Relaxed structures from a DFT study of interstitial F in amorphous Ga2O3

They can include metastable forms and reference structures, such as a clean host or a free molecule. Learned potentials proposed many of the starting structures, and made any amorphous part.

A periodic cell (FGa72O108, charge -1), relaxed in r2SCAN:
181
Lattice="12.9476 0 0 0 12.9476 0 0 0 12.9476" pbc="T T T"
Ga 2.111 1.137 0.054
O 12.1 6.07 0.149
O 2.665 7.089 0.307
O 0.14 8.557 0.304
O 10.461 0.381 0.383
Ga 2.01 8.805 0.4
O 5.998 11.62 0.419
Ga 9.153 4.801 0.493
Ga 6.442 5.917 0.545
Ga 12.279 10.242 0.524
O 4.26 9.676 0.56
O 0.376 0.915 0.741
Ga 7.004 2.534 0.899
O 0.151 3.645 0.94
Ga 6.202 9.736 0.878
O 8.131 9.62 0.989
O 10.395 3.583 1.067
O 3.661 3.879 1.095
O 7.431 4.421 1.103
Ga 3.289 11.151 1.169
O 5.556 1.44 1.447
Ga 10.032 1.824 1.442
Ga 3.559 5.728 1.427
O 9.416 6.395 1.402
Ga 11.227 6.932 1.516
O 6.73 7.396 1.626
O 10.446 8.632 1.7
O 2.658 1.534 1.813
O 1.948 10.032 1.828
Ga 8.539 7.986 1.94
Ga 5.631 12.626 1.94
O 8.321 1.911 2.217
Ga 0.138 1.943 2.253
Ga 4.202 2.555 2.253
Ga 0.38 4.842 2.302
O 12.006 10.821 2.269
O 2.08 5.573 2.584
O 3.928 12.148 2.602
O 5.96 9.709 2.726
O 11.301 1.548 2.794
O 4.9 6.004 2.778
O 12.203 6.226 2.94
Ga 5.381 7.907 3.032
O 3.531 8.094 3.067
Ga 10.631 9.826 3.113
O 5.764 3.325 3.168
O 6.938 12.26 3.175
O 0.846 0.481 3.379
Ga 2.728 0.515 3.508
O 0.323 3.365 3.504
Ga 0.006 11.812 3.527
Ga 7.797 0.882 3.606
O 8.242 8.505 3.739
Ga 2.376 9.456 3.698
O 9.236 10.912 3.709
Ga 6.084 4.987 3.772
Ga 7.376 10.366 3.807
Ga 2.577 6.702 3.947
O 3.795 2.002 4.003
O 7.717 5.671 4.25
O 1.287 7.997 4.19
O 11.343 8.624 4.278
O 1.39 10.885 4.333
O 10.112 3.726 4.419
Ga 10.679 2.011 4.469
Ga 12.65 7.188 4.546
O 9.359 0.715 4.645
O 11.611 11.946 4.779
O 5.73 7.649 4.863
O 6.904 1.699 5.012
Ga 5.269 2.624 4.997
Ga 7.648 7.381 5.113
Ga 0.109 3.614 5.286
Ga 9.077 4.859 5.299
O 0.536 5.511 5.346
O 3.485 9.817 5.314
Ga 9.757 11.772 5.324
O 2.736 0.097 5.422
O 5.539 4.493 5.52
O 3.126 5.952 5.48
O 6.539 10.207 5.472
O 11.999 1.661 5.845
O 9.529 6.756 5.761
Ga 10.537 8.364 5.937
Ga 2.358 11.265 5.941
Ga 5.033 9.038 6.085
O 1.693 3.191 6.188
O 8.048 12.291 6.181
Ga 8.164 1.16 6.34
O 9.89 10.018 6.3
O 12.116 7.499 6.359
Ga 12.17 12.761 6.359
Ga 2.619 1.611 6.518
Ga 4.661 5.767 6.496
O 4.422 2.071 6.615
O 11.868 4.1 6.646
Ga 1.968 5.042 6.68
O 0.678 11.85 6.9
O 9.525 2.217 6.962
O 8.406 4.724 7.036
O 7.415 7.505 6.96
Ga 6.743 11.308 7.02
Ga 12.187 5.871 7.211
O 10.539 12.386 7.161
O 4.65 7.423 7.322
Ga 11.23 2.643 7.517
O 7.176 1.92 7.737
O 3.544 4.824 7.713
O 5.528 9.925 7.749
Ga 8.989 6.429 7.766
O 2.976 11.095 7.756
O 5.564 12.544 7.946
Ga 5.46 1.454 7.989
Ga 9.865 10.86 7.985
O 0.868 5.703 8.08
O 1.906 1.041 8.18
Ga 8.474 3.264 8.237
Ga 7.569 8.878 8.191
O 10.775 5.975 8.324
O 9.406 8.274 8.339
O 8.023 10.665 8.32
Ga 1.647 12.153 8.49
Ga 4.505 11.246 8.825
O 12.15 1.725 8.869
O 10.186 3.442 9.101
Ga 5.064 7.19 9.094
Ga 3.726 4 9.325
O 4.509 2.282 9.379
O 5.471 5.406 9.405
O 10.816 10.264 9.434
O 1.777 3.522 9.483
O 6.631 8.054 9.54
Ga 0.943 1.886 9.597
O 8.594 5.935 9.558
O 7.44 3.421 9.828
Ga 0.815 5.081 9.848
Ga 10.324 8.52 9.926
O 0.711 11.429 9.852
O 3.266 12.397 10.023
Ga 10.46 5.334 10.104
Ga 10.701 1.948 10.158
O 8.976 1.199 10.305
Ga 7.092 5.149 10.26
O 4.032 7.77 10.545
O 5.238 10.739 10.538
O 12.214 4.623 10.645
Ga 4.144 0.948 10.682
O 11.127 7.12 10.718
Ga 11.966 11.052 10.71
O 5.994 0.556 10.846
F 12.684 9.101 10.758
O 1.279 6.539 10.934
O 11.146 12.781 10.873
Ga 7.271 2.026 11.015
O 3.416 4.719 11.026
O 1.041 0.948 11.19
Ga 7.348 7.902 11.209
O 8.909 8.799 11.166
Ga 1.846 11.52 11.353
Ga 3.095 6.497 11.533
Ga 6.399 11.844 11.547
Ga 4.383 9.375 11.569
O 11.562 2.314 11.736
Ga 12.672 7.33 11.746
O 2.483 9.744 11.725
O 8.248 11.627 11.711
O 9.909 4.67 11.782
O 7.289 6.174 11.843
Ga 9.36 0.202 11.851
O 3.453 2.009 11.99
O 6.072 3.171 12.149
Ga 12.243 0.602 12.242
O 6.161 8.887 12.163
Ga 4.328 3.701 12.323
O 10.849 10.362 12.315
O 0.153 11.477 12.334
Ga 11.722 4.062 12.527
Ga 9.08 10.117 12.453
O 8.053 1.558 12.63
O 2.817 12.322 12.779
O 4.758 5.781 12.876

A periodic cell (FGa72O108, charge -1), relaxed in HSE06:
181
Lattice="12.9476 0 0 0 12.9476 0 0 0 12.9476" pbc="T T T"
Ga 2.115 1.133 0.057
O 12.084 6.085 0.149
O 2.684 7.093 0.303
O 0.148 8.562 0.291
O 10.464 0.4 0.376
Ga 2.011 8.8 0.396
O 6.011 11.632 0.415
Ga 9.157 4.802 0.494
Ga 6.451 5.912 0.529
Ga 12.283 10.241 0.517
O 4.275 9.696 0.551
O 0.377 0.948 0.727
Ga 7.009 2.528 0.888
Ga 6.21 9.752 0.868
O 0.135 3.664 0.953
O 8.134 9.603 0.973
O 10.387 3.578 1.055
O 3.665 3.873 1.102
O 7.433 4.414 1.075
Ga 3.288 11.148 1.165
Ga 10.029 1.827 1.444
Ga 3.564 5.72 1.431
O 9.411 6.388 1.413
O 5.572 1.444 1.472
Ga 11.218 6.922 1.529
O 6.728 7.374 1.632
O 10.44 8.618 1.712
O 2.673 1.528 1.809
O 1.965 10.018 1.828
Ga 8.531 7.981 1.941
Ga 5.635 12.626 1.94
O 8.32 1.901 2.212
Ga 0.126 1.943 2.255
Ga 4.209 2.552 2.259
Ga 0.389 4.84 2.321
O 12.01 10.807 2.266
O 2.084 5.581 2.587
O 3.931 12.149 2.589
O 5.98 9.704 2.712
O 11.294 1.563 2.798
O 4.876 6.012 2.805
O 12.211 6.224 2.943
Ga 5.388 7.913 3.031
O 3.542 8.105 3.081
Ga 10.635 9.818 3.111
O 5.748 3.342 3.189
O 6.943 12.26 3.17
O 0.849 0.463 3.347
Ga 2.728 0.514 3.498
O 0.326 3.357 3.511
Ga 0.006 11.8 3.524
Ga 7.795 0.881 3.605
O 8.239 8.5 3.737
Ga 2.376 9.45 3.707
O 9.239 10.897 3.718
Ga 6.057 4.999 3.801
Ga 7.377 10.365 3.809
Ga 2.609 6.7 3.948
O 3.802 1.987 4
O 1.306 7.981 4.199
O 7.696 5.67 4.268
O 11.356 8.621 4.274
O 1.384 10.875 4.334
O 10.095 3.718 4.44
Ga 10.669 2.009 4.474
Ga 12.665 7.186 4.545
O 9.353 0.713 4.645
O 11.611 11.949 4.769
O 5.736 7.671 4.86
O 6.9 1.692 5.009
Ga 5.266 2.619 4.998
Ga 7.643 7.385 5.114
Ga 0.113 3.605 5.292
Ga 9.065 4.865 5.299
O 3.48 9.823 5.32
Ga 9.756 11.767 5.326
O 2.713 0.099 5.413
O 0.533 5.499 5.357
O 5.523 4.491 5.541
O 3.123 5.948 5.492
O 6.534 10.218 5.467
O 11.989 1.655 5.844
O 9.529 6.755 5.756
Ga 10.545 8.356 5.922
Ga 2.351 11.268 5.94
Ga 5.031 9.047 6.083
O 1.693 3.184 6.191
O 8.051 12.292 6.186
Ga 8.156 1.16 6.34
O 12.115 7.485 6.348
O 9.907 10.007 6.298
Ga 12.165 12.756 6.35
Ga 2.614 1.602 6.519
Ga 4.645 5.754 6.527
O 4.417 2.052 6.611
O 11.875 4.088 6.647
Ga 1.96 5.037 6.68
O 0.675 11.855 6.899
O 9.517 2.205 6.974
O 8.412 4.725 7.037
O 7.432 7.511 6.957
Ga 6.745 11.306 7.019
O 10.543 12.368 7.15
Ga 12.187 5.862 7.204
O 4.659 7.42 7.323
Ga 11.218 2.643 7.515
O 7.167 1.93 7.73
O 3.525 4.817 7.729
O 5.519 9.936 7.74
Ga 8.999 6.428 7.762
O 2.975 11.112 7.753
O 5.572 12.546 7.95
Ga 5.458 1.452 7.986
Ga 9.873 10.846 7.978
O 0.86 5.693 8.082
O 1.892 1.039 8.181
Ga 8.469 3.266 8.236
Ga 7.587 8.87 8.192
O 10.779 5.972 8.318
O 9.415 8.272 8.344
O 8.031 10.653 8.302
Ga 1.641 12.151 8.489
Ga 4.506 11.253 8.822
O 12.138 1.74 8.873
O 10.178 3.449 9.095
Ga 5.069 7.202 9.096
Ga 3.695 3.979 9.331
O 4.498 2.275 9.371
O 5.481 5.425 9.387
O 10.815 10.27 9.437
O 1.764 3.522 9.508
O 6.634 8.069 9.537
Ga 0.93 1.884 9.595
O 8.601 5.938 9.551
O 7.44 3.426 9.831
Ga 0.805 5.086 9.85
Ga 10.327 8.528 9.927
O 0.714 11.433 9.855
O 3.271 12.397 10.025
Ga 10.461 5.349 10.105
Ga 10.694 1.975 10.159
Ga 7.093 5.161 10.237
O 8.985 1.211 10.312
O 5.238 10.746 10.539
O 4.038 7.77 10.551
Ga 4.146 0.947 10.681
O 12.209 4.638 10.651
O 11.137 7.129 10.706
Ga 11.967 11.061 10.713
O 5.994 0.559 10.844
F 12.685 9.105 10.754
O 1.282 6.532 10.941
O 11.149 12.782 10.883
Ga 7.27 2.029 11.016
O 3.439 4.72 11.025
O 1.033 0.952 11.185
Ga 7.347 7.911 11.205
O 8.912 8.8 11.165
Ga 1.844 11.514 11.355
Ga 3.099 6.495 11.531
Ga 6.405 11.85 11.542
Ga 4.389 9.38 11.569
O 11.563 2.329 11.728
Ga 12.67 7.327 11.747
O 2.493 9.747 11.734
O 8.253 11.631 11.714
Ga 9.367 0.207 11.848
O 9.914 4.689 11.786
O 7.275 6.183 11.824
O 3.449 2.004 11.986
Ga 12.247 0.623 12.231
O 6.061 3.151 12.156
O 6.164 8.891 12.162
Ga 4.326 3.695 12.331
O 10.85 10.361 12.318
O 0.154 11.473 12.333
Ga 9.082 10.118 12.447
Ga 11.718 4.073 12.53
O 8.052 1.555 12.623
O 2.805 12.318 12.781
O 4.761 5.764 12.89
